Li4SnS4 (I-42m)

Li4SnS4 was modelled from Cu4ZrS4 (I-42m; itself a constructed crystal) by replacing Cu by Li, then replacing Zr by Sn.

How was it computed?
We optimised the atoms and lattice with plane-wave PBEsol in VASP, keeping the symmetry. For comparison we relaxed it with the hybrid HSE06 (VASP) and the machine-learned potential PET-OMAD-S.

Computing times, on virtual CPUs of a shared Intel Xeon server
Method | k-points | One run
PBEsol (VASP) | 5×5×5 | not given
r2SCAN (GPAW) | 5×5×5 | 2.6 min on 2 CPUs
TASK (GPAW) | 5×5×5 | 75 s on 2 CPUs
DD-RSH-CAM (VASP) | 3×3×3 | not given
HSE06 (VASP) | 3×3×3 | not given
PET-OMAD-S | n/a | under 1 s on 1 CPU
One run is the wall time to compute the 9-atom cell from scratch, at fixed geometry with those k-points, plus any analysis of its bands, orbitals and charges, which differs between methods. One run of DD-RSH-CAM (VASP) leaves out the run for its permittivity. Semilocal runs correct the energies, forces and stresses of HSE06 (VASP) for a coarse k-mesh, and a single run's time leaves them out.

The formation energy's elemental references include the S8 molecule. The HSE06 k-mesh is coarse, which can put its gap about 0.05 eV off.

Where are the atoms?
{"space_group": "I-42m (No. 121)", "abc_angstrom": [6.039, 6.039, 10.367], "angles": [90, 90, 90], "sites": [["S", "8i", 0.2253, 0.2253, 0.1338], ["Li", "4c", 0, 0.5, 0], ["Li", "4e", 0, 0, 0.2948], ["Sn", "2a", 0, 0, 0]]}

What does the calculation predict?
Property | Method and value
Band gap (eV) | PBEsol gives 2.68, HSE06 gives 3.91
Formation energy (eV/atom) | PBEsol gives −0.970, HSE06 gives −1.051, PET-OMAD-S gives −0.971
Volume per atom (Å³) | PBEsol gives 21.01, HSE06 gives 21.79, PET-OMAD-S gives 20.95
Mean static permittivity | PBEsol gives 9.1
Bulk modulus (GPa) | PBEsol gives 22, PET-OMAD-S gives 21
Harmonic-mean electron mass (m_e) | PBEsol gives 0.492, HSE06 gives 0.503

In PBEsol the gap is direct; the valence edge is mainly S p; the conduction edge is mainly S p, Sn s and S s. TASK in the program GPAW disagrees on the harmonic-mean electron mass, giving 1.329 m_e.

What is known of its stability?
At 0 K, PBEsol finds no imaginary vibration at the zone centre.